Relaxed structures from a DFT study of these cases:
- a 2-atom Co cluster on monolayer 1T-PtSe2
- a single Co adatom on monolayer 1T-PtSe2
- a 3-atom Co cluster on monolayer 1T-PtSe2
- a 4-atom Co cluster on monolayer 1T-PtSe2
- a 5-atom Co cluster on monolayer 1T-PtSe2
- a 6-atom Co cluster on monolayer 1T-PtSe2

They can include metastable forms and reference structures, such as a clean host or a free molecule. Learned potentials proposed many of the starting structures, and made any amorphous part.

A slab (Co5Pt16Se32, net moment 6.9 μB), relaxed in PBEsol:
53
Lattice="14.8016 0 0 7.4008 12.8186 0 0 0 21.2933" pbc="T T F"
Se 9.276 5.215 1.784
Se 7.336 8.653 1.822
Se 5.343 5.212 1.926
Se 13.18 5.202 1.923
Se 11.147 8.628 1.863
Se 16.655 5.292 2.048
Se 3.709 2.122 2.13
Se 7.386 2.144 2.145
Se 11.128 2.141 2.141
Se 14.794 2.131 2.134
Se 14.814 8.537 2.096
Se 18.473 8.53 2.083
Se 16.651 11.771 2.149
Se 20.358 11.8 2.14
Se 9.255 11.915 2.076
Se 12.947 11.781 2.157
Pt 7.342 6.373 2.91
Pt 11.177 6.353 2.967
Pt 9.246 9.651 3.159
Pt 5.556 9.61 3.329
Pt 11.103 0.017 3.448
Pt 1.856 3.197 3.398
Pt 5.522 3.22 3.416
Pt 12.99 3.212 3.423
Pt 9.256 3.254 3.369
Pt 14.837 6.374 3.365
Pt 18.477 6.373 3.362
Pt 12.932 9.603 3.362
Pt 16.65 9.61 3.41
Pt 3.704 0.031 3.47
Pt 7.401 0.017 3.453
Pt 14.807 0.031 3.463
Se 9.181 7.405 4.199
Se 11.098 4.439 4.602
Se 7.414 4.468 4.599
Se 5.682 7.417 4.552
Se 12.839 7.41 4.59
Se 9.252 1.126 4.726
Se 3.681 4.281 4.699
Se 14.834 4.279 4.705
Se 16.655 7.467 4.695
Se 7.413 10.563 4.68
Se 11.038 10.555 4.669
Se 14.781 10.66 4.707
Se 18.522 10.659 4.697
Se 1.852 1.097 4.756
Se 5.565 1.094 4.767
Se 12.941 1.087 4.768
Co 7.625 6.609 5.585
Co 10.805 6.642 5.562
Co 8.599 8.918 5.819
Co 10.764 8.795 6.286
Co 9.236 7.178 7.091

A slab (Co5Pt16Se32, net moment 8 μB), relaxed in rev-vdW-DF2:
53
Lattice="14.8747 0 0 7.4374 12.8819 0 0 0 21.3984" pbc="T T F"
Se 9.308 5.26 1.809
Se 7.362 8.666 1.81
Se 11.214 8.655 1.826
Se 5.39 5.245 1.927
Se 13.208 5.248 1.931
Se 16.732 5.33 2.041
Se 9.301 11.986 2.039
Se 3.721 2.136 2.103
Se 11.174 2.148 2.128
Se 14.866 2.146 2.107
Se 7.429 2.151 2.127
Se 14.899 8.572 2.068
Se 18.576 8.574 2.073
Se 13.012 11.846 2.124
Se 16.736 11.825 2.131
Se 20.454 11.849 2.122
Pt 7.393 6.411 2.998
Pt 11.198 6.409 3.026
Pt 9.291 9.703 3.125
Pt 13.006 9.649 3.349
Pt 1.862 3.214 3.413
Pt 5.549 3.226 3.429
Pt 13.045 3.229 3.435
Pt 9.3 3.263 3.395
Pt 14.902 6.406 3.386
Pt 18.571 6.405 3.384
Pt 5.588 9.652 3.356
Pt 16.736 9.654 3.423
Pt 3.72 0.035 3.47
Pt 7.438 0.012 3.462
Pt 11.158 0.012 3.465
Pt 14.877 0.037 3.464
Se 9.254 7.521 4.282
Se 5.7 7.454 4.632
Se 12.907 7.468 4.634
Se 3.699 4.296 4.744
Se 14.9 4.297 4.747
Se 7.444 4.456 4.666
Se 11.148 4.457 4.669
Se 16.736 7.503 4.743
Se 7.494 10.597 4.693
Se 11.094 10.583 4.687
Se 14.851 10.707 4.744
Se 18.617 10.707 4.748
Se 1.859 1.099 4.79
Se 5.589 1.091 4.808
Se 9.297 1.121 4.778
Se 13.007 1.091 4.809
Co 7.716 6.643 5.732
Co 10.846 6.721 5.732
Co 8.325 8.906 6.216
Co 10.526 8.928 6.382
Co 9.289 7.127 7.327

A slab (Co6Pt16Se32, net moment 12 μB), relaxed in r2SCAN+rVV10:
54
Lattice="14.7368 0 0 7.3684 12.7624 0 0 0 21.2" pbc="T T F"
Se 7.288 2.291 1.93
Se 18.443 8.51 1.946
Se 11.033 2.118 1.972
Se 14.749 2.12 1.997
Se 3.714 2.257 1.968
Se 5.54 5.331 1.954
Se 9.22 5.349 1.987
Se 12.89 5.341 2.015
Se 16.584 5.328 1.98
Se 7.394 8.522 1.974
Se 14.81 8.495 2.011
Se 9.209 11.645 2.034
Se 16.642 11.567 1.954
Se 12.879 11.666 1.972
Se 20.278 11.694 1.978
Se 11.02 8.529 2.055
Pt 7.4 0.03 3.069
Pt 3.699 0.035 3.233
Pt 9.184 3.224 3.29
Pt 12.884 3.185 3.305
Pt 16.585 3.217 3.326
Pt 3.693 6.388 3.294
Pt 7.372 6.397 3.302
Pt 14.758 6.378 3.342
Pt 5.539 9.57 3.296
Pt 12.925 9.567 3.311
Pt 7.358 12.743 3.327
Pt 18.431 12.727 3.291
Pt 5.513 3.286 3.355
Pt 11.031 6.384 3.355
Pt 16.648 9.515 3.354
Pt 9.177 9.551 3.394
Se 9.171 1.045 4.546
Se 12.877 1.063 4.631
Se 11.042 4.232 4.641
Se 5.529 7.449 4.624
Se 1.786 1.097 4.677
Se 14.721 4.242 4.651
Se 3.658 4.301 4.677
Se 7.383 4.296 4.663
Se 9.183 7.415 4.698
Se 12.892 7.359 4.736
Se 16.611 7.4 4.681
Se 7.331 10.634 4.681
Se 18.461 10.627 4.656
Se 5.465 1.142 4.772
Se 14.796 10.47 4.846
Se 10.991 10.565 4.877
Co 14.751 12.704 5.708
Co 3.518 0.051 5.906
Co 12.885 9.395 5.998
Co 5.467 0.264 7.183
Co 13.99 11.052 7.241
Co 11.697 11.004 7.268

A slab (Co6Pt16Se32, net moment 12 μB), relaxed in r2SCAN+rVV10:
54
Lattice="14.7368 0 0 7.3684 12.7624 0 0 0 21.2" pbc="T T F"
Se 14.745 2.306 1.92
Se 11.196 8.437 1.93
Se 7.347 8.454 1.883
Se 9.258 11.725 1.915
Se 20.211 11.702 1.884
Se 11.046 2.125 2.037
Se 9.205 5.312 2.038
Se 12.922 5.332 1.962
Se 16.581 5.375 1.971
Se 14.788 8.484 1.971
Se 18.336 8.461 1.953
Se 3.682 2.116 2.069
Se 7.356 2.119 2.067
Se 5.525 5.305 2.055
Se 12.885 11.703 2.07
Se 16.567 11.704 2.055
Pt 14.734 0.032 3.119
Pt 9.23 9.555 3.13
Pt 20.229 9.549 3.181
Pt 12.902 3.233 3.329
Pt 16.576 3.245 3.33
Pt 7.367 6.391 3.349
Pt 11.091 6.368 3.329
Pt 14.744 6.387 3.314
Pt 12.938 9.544 3.331
Pt 18.43 12.754 3.347
Pt 5.519 3.186 3.395
Pt 9.212 3.191 3.373
Pt 18.398 6.378 3.352
Pt 16.564 9.555 3.353
Pt 11.019 12.742 3.393
Pt 14.729 12.758 3.396
Se 7.295 10.579 4.485
Se 12.942 1.053 4.644
Se 5.501 1.049 4.723
Se 9.228 1.06 4.701
Se 3.669 4.263 4.701
Se 7.375 4.268 4.702
Se 11.062 4.26 4.686
Se 14.732 4.29 4.654
Se 12.921 7.424 4.654
Se 16.564 7.436 4.671
Se 5.561 7.512 4.668
Se 9.224 7.488 4.653
Se 14.736 10.618 4.702
Se 18.504 10.63 4.667
Se 1.733 1.058 4.755
Se 10.991 10.543 4.759
Co 9.017 9.569 5.884
Co 7.278 12.592 5.852
Co 9.533 11.881 6.219
Co 6.788 8.864 6.392
Co 20.254 11.075 6.418
Co 7.588 10.777 7.381

A slab (Co6Pt16Se32, net moment 12.4 μB), relaxed in r2SCAN+rVV10:
54
Lattice="14.7368 0 0 7.3684 12.7624 0 0 0 21.2" pbc="T T F"
Se 9.306 11.54 1.934
Se 3.661 2.117 1.968
Se 7.379 2.117 1.989
Se 11.095 2.214 2.011
Se 14.643 2.288 1.956
Se 5.52 5.34 2
Se 9.218 5.326 1.99
Se 12.902 5.332 1.968
Se 16.584 5.346 1.99
Se 7.445 8.502 2.005
Se 11.082 8.493 1.95
Se 14.766 8.52 1.978
Se 18.38 8.533 2.04
Se 16.574 11.642 2.028
Se 12.916 11.687 1.974
Se 20.247 11.693 1.966
Pt 0.06 0.028 3.013
Pt 11.072 0.025 3.273
Pt 5.515 3.186 3.297
Pt 9.213 3.215 3.326
Pt 16.551 3.223 3.294
Pt 7.388 6.379 3.332
Pt 11.061 6.383 3.31
Pt 14.74 6.396 3.308
Pt 18.402 6.386 3.343
Pt 5.556 9.584 3.286
Pt 12.91 9.564 3.297
Pt 11.066 12.721 3.283
Pt 14.725 12.744 3.325
Pt 12.879 3.286 3.381
Pt 9.285 9.509 3.351
Pt 16.546 9.552 3.39
Se 1.792 1.032 4.524
Se 5.506 1.066 4.625
Se 3.679 4.235 4.634
Se 7.348 4.244 4.641
Se 12.899 7.449 4.634
Se 9.145 1.096 4.676
Se 11.01 4.303 4.694
Se 14.756 4.299 4.672
Se 5.527 7.386 4.696
Se 9.237 7.395 4.683
Se 16.56 7.418 4.693
Se 11.097 10.624 4.65
Se 14.701 10.637 4.68
Se 12.796 1.167 4.865
Se 7.428 10.477 4.853
Se 18.352 10.595 4.852
Co 22.073 12.719 5.633
Co 10.846 0.068 5.962
Co 5.508 9.413 5.967
Co 12.826 0.304 7.208
Co 6.576 11.104 7.221
Co 19.041 10.995 7.277

A slab (Co6Pt16Se32, net moment 12 μB), relaxed in r2SCAN+rVV10:
54
Lattice="14.7368 0 0 7.3684 12.7624 0 0 0 21.2" pbc="T T F"
Se 9.178 5.262 1.88
Se 13.027 5.275 1.933
Se 7.315 8.506 1.889
Se 11.099 8.535 1.924
Se 9.239 11.856 1.927
Se 3.697 2.136 1.975
Se 11.045 2.123 2.027
Se 14.754 2.139 1.956
Se 5.437 5.269 1.956
Se 16.61 5.323 1.97
Se 20.256 11.694 2.026
Se 7.369 2.109 2.055
Se 14.729 8.518 2.079
Se 18.407 8.517 2.056
Se 12.892 11.687 2.084
Se 16.566 11.692 2.071
Pt 11.06 6.362 3.131
Pt 9.204 9.595 3.129
Pt 7.331 6.355 3.187
Pt 14.753 0.042 3.309
Pt 1.853 3.2 3.286
Pt 9.208 3.198 3.345
Pt 12.934 3.189 3.311
Pt 14.77 6.363 3.346
Pt 5.535 9.565 3.344
Pt 3.682 0.049 3.353
Pt 11.057 0.002 3.367
Pt 5.504 3.179 3.351
Pt 18.404 6.37 3.354
Pt 12.862 9.552 3.404
Pt 16.573 9.57 3.402
Pt 14.731 12.757 3.403
Se 9.142 7.373 4.489
Se 1.832 1.108 4.646
Se 14.768 4.233 4.64
Se 11.071 4.3 4.63
Se 7.417 10.63 4.629
Se 5.519 1.074 4.718
Se 9.222 1.078 4.702
Se 12.911 1.074 4.669
Se 3.664 4.242 4.659
Se 7.402 4.318 4.668
Se 5.609 7.443 4.672
Se 16.582 7.433 4.714
Se 14.716 10.622 4.734
Se 18.443 10.637 4.701
Se 12.838 7.363 4.772
Se 10.942 10.619 4.756
Co 10.864 6.373 5.905
Co 9.103 9.39 5.88
Co 11.363 8.688 6.239
Co 8.612 5.673 6.403
Co 7.348 7.874 6.455
Co 9.43 7.571 7.395

A slab (Co6Pt16Se32, net moment 12 μB), relaxed in r2SCAN+rVV10:
54
Lattice="14.7368 0 0 7.3684 12.7624 0 0 0 21.2" pbc="T T F"
Se 9.44 5.221 1.878
Se 5.49 5.293 1.898
Se 7.402 8.526 1.939
Se 18.358 8.528 1.897
Se 20.283 11.816 1.937
Se 3.68 2.107 2.048
Se 7.367 2.123 2.02
Se 11.071 2.132 1.956
Se 14.767 2.146 1.968
Se 12.924 5.322 1.967
Se 16.49 5.256 1.953
Se 16.572 11.697 2.036
Se 11.03 8.514 2.097
Se 14.723 8.52 2.066
Se 9.217 11.674 2.082
Se 12.882 11.689 2.072
Pt 7.424 6.337 3.088
Pt 18.372 6.371 3.193
Pt 20.239 9.59 3.16
Pt 11.07 0.033 3.32
Pt 14.738 0.035 3.34
Pt 5.521 3.205 3.33
Pt 9.266 3.179 3.306
Pt 12.914 3.194 3.277
Pt 11.109 6.345 3.346
Pt 7.371 0.006 3.368
Pt 16.564 3.179 3.351
Pt 14.723 6.366 3.354
Pt 9.167 9.55 3.422
Pt 12.884 9.569 3.41
Pt 16.581 9.573 3.359
Pt 11.049 12.757 3.401
Se 5.365 7.494 4.517
Se 12.898 1.103 4.637
Se 11.098 4.217 4.643
Se 7.385 4.303 4.599
Se 1.832 1.07 4.71
Se 5.535 1.089 4.695
Se 9.224 1.072 4.675
Se 14.719 4.24 4.655
Se 3.72 4.328 4.665
Se 9.16 7.333 4.733
Se 12.903 7.431 4.723
Se 16.636 7.449 4.689
Se 7.235 10.645 4.734
Se 11.03 10.625 4.74
Se 14.748 10.643 4.708
Se 18.456 10.644 4.664
Co 7.087 6.416 5.764
Co 20.135 9.41 6.016
Co 7.697 8.693 6.136
Co 18.508 7.674 6.371
Co 5.013 5.572 6.549
Co 5.876 7.605 7.425

A slab (Co6Pt16Se32, net moment 14 μB), relaxed in r2SCAN+rVV10:
54
Lattice="14.7368 0 0 7.3684 12.7624 0 0 0 21.2" pbc="T T F"
Se 3.966 1.906 1.628
Pt 1.847 3.179 1.7
Se 14.481 1.979 1.845
Se 7.588 2.057 1.781
Se 16.567 5.626 1.757
Se 14.735 8.542 1.92
Se 18.484 8.692 1.856
Se 12.936 11.635 1.878
Se 16.637 11.694 1.873
Se 11.065 2.167 1.987
Se 5.468 5.312 2.022
Se 9.18 5.331 2.024
Se 7.362 8.497 2.046
Se 11.024 8.493 2.002
Se 20.302 11.679 1.994
Se 12.882 5.298 2.06
Se 9.181 11.688 2.056
Pt 5.598 3.118 3.159
Pt 16.606 9.632 3.234
Pt 14.785 12.744 3.181
Pt 11.062 0.008 3.264
Pt 9.214 3.188 3.308
Pt 14.695 6.447 3.323
Pt 18.423 6.459 3.284
Pt 12.899 9.565 3.281
Pt 11.135 12.674 3.26
Pt 12.848 3.194 3.404
Pt 7.336 6.364 3.354
Pt 11.022 6.382 3.353
Pt 9.204 9.55 3.368
Pt 20.271 9.591 3.352
Pt 22.079 12.724 3.407
Co 3.166 2.459 3.8
Co 16.703 4.614 3.921
Co 15.425 2.499 3.992
Se 5.611 1.028 4.539
Se 9.202 1.038 4.568
Se 7.298 4.209 4.624
Se 16.509 7.561 4.639
Se 14.746 10.658 4.572
Se 18.405 10.668 4.607
Se 12.839 1.039 4.71
Se 10.991 4.281 4.723
Se 9.185 7.424 4.683
Se 5.488 7.452 4.698
Se 12.849 7.481 4.669
Se 7.378 10.589 4.741
Se 11.085 10.598 4.655
Co 4.211 4.266 4.89
Se 1.95 0.798 5.005
Se 14.554 4.446 4.978
Co 2.177 3.259 5.816
Co 17.848 6.093 5.841
Se 3.662 4.376 7.254

A slab (Co6Pt16Se32, net moment 12 μB), relaxed in PBEsol:
54
Lattice="14.8016 0 0 7.4008 12.8186 0 0 0 21.2933" pbc="T T F"
Se 20.343 11.748 1.789
Se 7.679 8.405 1.933
Se 9.433 11.461 1.929
Se 3.667 2.12 2.014
Se 14.615 2.378 1.965
Se 12.957 5.379 2.045
Se 16.635 5.391 2.024
Se 11.187 8.489 2.024
Se 7.415 2.117 2.115
Se 11.092 2.19 2.114
Se 9.262 5.301 2.11
Se 5.55 5.363 2.057
Se 14.854 8.566 2.065
Se 18.418 8.639 2.074
Se 13.026 11.734 2.072
Se 16.663 11.727 2.148
Pt 0.16 0.069 2.573
Pt 5.692 9.608 2.999
Pt 5.515 3.201 3.334
Pt 16.585 3.244 3.28
Pt 14.807 6.436 3.347
Pt 18.478 6.449 3.331
Pt 11.109 12.75 3.291
Pt 18.611 12.791 3.293
Pt 9.237 3.203 3.447
Pt 12.89 3.314 3.441
Pt 7.427 6.39 3.379
Pt 11.115 6.394 3.377
Pt 9.378 9.483 3.39
Pt 12.991 9.602 3.357
Pt 14.804 12.812 3.439
Pt 16.617 9.631 3.489
Se 1.686 0.971 4.343
Se 5.536 7.589 4.542
Se 5.487 1.076 4.643
Se 3.659 4.276 4.594
Se 7.333 4.261 4.69
Se 14.808 4.32 4.659
Se 9.277 7.385 4.73
Se 12.962 7.478 4.666
Se 16.651 7.458 4.691
Se 7.455 10.465 4.69
Se 11.155 10.667 4.664
Se 9.197 1.094 4.797
Se 12.776 1.228 4.835
Se 11.033 4.325 4.77
Se 14.744 10.693 4.754
Se 18.288 10.794 5.023
Co 21.985 12.697 5.144
Co 20.206 9.7 5.552
Co 10.968 0.133 5.934
Co 6.705 11.122 6.859
Co 13.043 0.247 6.96
Co 19.279 11.154 7.172

A slab (Co6Pt16Se32, net moment 10.5 μB), relaxed in rev-vdW-DF2:
54
Lattice="14.8747 0 0 7.4374 12.8819 0 0 0 21.3984" pbc="T T F"
Se 20.474 11.827 1.771
Se 9.459 11.504 1.945
Se 3.692 2.134 2.022
Se 14.687 2.426 1.966
Se 12.99 5.426 2.041
Se 16.733 5.422 2.023
Se 7.579 8.481 2.047
Se 11.2 8.528 2.03
Se 14.858 8.577 1.977
Se 18.571 8.59 1.976
Se 13.069 11.783 2.021
Se 16.728 11.792 1.988
Se 7.458 2.151 2.115
Se 11.141 2.299 2.079
Se 5.592 5.383 2.11
Se 9.261 5.345 2.174
Pt 0.189 0.102 2.579
Pt 11.234 0.031 3.211
Pt 5.645 9.701 3.176
Pt 16.67 3.268 3.316
Pt 13.042 9.642 3.348
Pt 16.717 9.653 3.318
Pt 11.166 12.803 3.31
Pt 5.547 3.204 3.394
Pt 11.148 6.436 3.433
Pt 14.872 6.474 3.352
Pt 18.579 6.473 3.381
Pt 9.388 9.534 3.448
Pt 14.892 12.853 3.386
Pt 9.28 3.23 3.505
Pt 12.951 3.362 3.469
Pt 7.439 6.422 3.496
Se 1.717 0.989 4.433
Se 5.546 1.04 4.686
Se 9.349 0.977 4.747
Se 3.675 4.289 4.685
Se 14.885 4.359 4.723
Se 13.028 7.524 4.711
Se 16.723 7.545 4.685
Se 5.526 7.619 4.729
Se 11.212 10.71 4.713
Se 14.891 10.709 4.688
Se 18.589 10.732 4.66
Se 7.364 4.255 4.809
Se 9.317 7.437 4.845
Se 7.483 10.523 4.84
Se 12.841 1.246 4.901
Se 11.093 4.357 4.856
Co 22.1 12.772 5.159
Co 20.329 9.791 5.892
Co 18.553 12.697 5.942
Co 13.181 0.327 7.016
Co 6.807 11.249 7.043
Co 19.441 11.321 7.461

A slab (Co6Pt16Se32, net moment 9.1 μB), relaxed in PBEsol:
54
Lattice="14.8016 0 0 7.4008 12.8186 0 0 0 21.2933" pbc="T T F"
Se 5.516 5.241 1.81
Se 7.496 8.597 1.843
Se 18.389 8.577 1.795
Se 9.492 5.24 1.953
Se 16.475 5.23 2.015
Se 20.387 11.981 1.961
Se 3.664 2.112 2.14
Se 7.426 2.124 2.086
Se 11.131 2.156 2.067
Se 14.81 2.17 2.093
Se 12.977 5.333 2.101
Se 14.761 8.524 2.134
Se 16.657 11.78 2.087
Se 11.102 8.526 2.173
Se 12.935 11.738 2.157
Se 9.24 11.755 2.171
Pt 7.444 6.373 2.971
Pt 20.337 9.663 2.973
Pt 18.45 6.383 3.056
Pt 5.55 3.217 3.326
Pt 16.66 9.607 3.322
Pt 7.41 0.004 3.409
Pt 11.126 0.041 3.375
Pt 14.797 0.059 3.424
Pt 9.3 3.201 3.377
Pt 12.966 3.21 3.389
Pt 16.626 3.189 3.446
Pt 11.15 6.372 3.434
Pt 14.779 6.387 3.441
Pt 9.202 9.583 3.421
Pt 12.943 9.606 3.462
Pt 11.093 12.812 3.463
Se 5.473 7.5 4.231
Se 3.795 4.421 4.622
Se 7.382 4.387 4.553
Se 16.813 7.485 4.614
Se 18.591 10.616 4.564
Se 5.568 1.107 4.699
Se 9.262 1.073 4.701
Se 12.942 1.102 4.705
Se 11.128 4.238 4.711
Se 14.785 4.262 4.738
Se 9.097 7.352 4.66
Se 7.224 10.621 4.668
Se 11.059 10.655 4.749
Se 14.845 10.675 4.699
Se 1.85 1.069 4.77
Se 12.955 7.474 4.772
Co 7.055 6.495 5.609
Co 5.483 9.36 5.663
Co 18.74 7.6 6.041
Co 7.721 8.728 5.963
Co 5.011 5.7 6.288
Co 5.98 7.719 7.171

A slab (Co6Pt16Se32, net moment 9.9 μB), relaxed in rev-vdW-DF2:
54
Lattice="14.8747 0 0 7.4374 12.8819 0 0 0 21.3984" pbc="T T F"
Se 5.555 5.283 1.829
Se 18.492 8.623 1.811
Se 9.517 5.277 1.946
Se 7.524 8.624 1.873
Se 20.483 12.009 1.947
Se 11.183 2.16 2.033
Se 14.874 2.192 2.034
Se 16.581 5.271 1.987
Se 3.693 2.119 2.105
Se 7.453 2.135 2.069
Se 13.045 5.363 2.063
Se 14.841 8.573 2.113
Se 9.292 11.799 2.14
Se 13.003 11.795 2.133
Se 16.733 11.828 2.072
Se 11.153 8.577 2.152
Pt 20.438 9.711 3.042
Pt 7.477 6.404 3.056
Pt 18.545 6.416 3.103
Pt 5.577 3.23 3.35
Pt 7.445 0.003 3.423
Pt 11.18 0.041 3.379
Pt 14.871 0.058 3.405
Pt 9.346 3.215 3.38
Pt 13.027 3.227 3.379
Pt 16.707 3.203 3.423
Pt 11.204 6.408 3.433
Pt 14.854 6.418 3.436
Pt 9.251 9.631 3.449
Pt 16.744 9.656 3.352
Pt 13.009 9.654 3.471
Pt 11.148 12.873 3.464
Se 5.487 7.546 4.313
Se 7.422 4.379 4.635
Se 18.668 10.69 4.637
Se 5.59 1.107 4.744
Se 9.31 1.08 4.74
Se 13.012 1.11 4.723
Se 11.186 4.262 4.738
Se 3.793 4.418 4.673
Se 16.885 7.518 4.679
Se 7.277 10.689 4.745
Se 14.914 10.728 4.749
Se 1.852 1.077 4.784
Se 14.86 4.278 4.753
Se 9.16 7.4 4.755
Se 13.02 7.506 4.803
Se 11.122 10.714 4.794
Co 7.045 6.519 5.736
Co 5.496 9.424 5.798
Co 7.747 8.77 6.099
Co 18.844 7.615 6.194
Co 5.034 5.67 6.414
Co 6.004 7.777 7.33
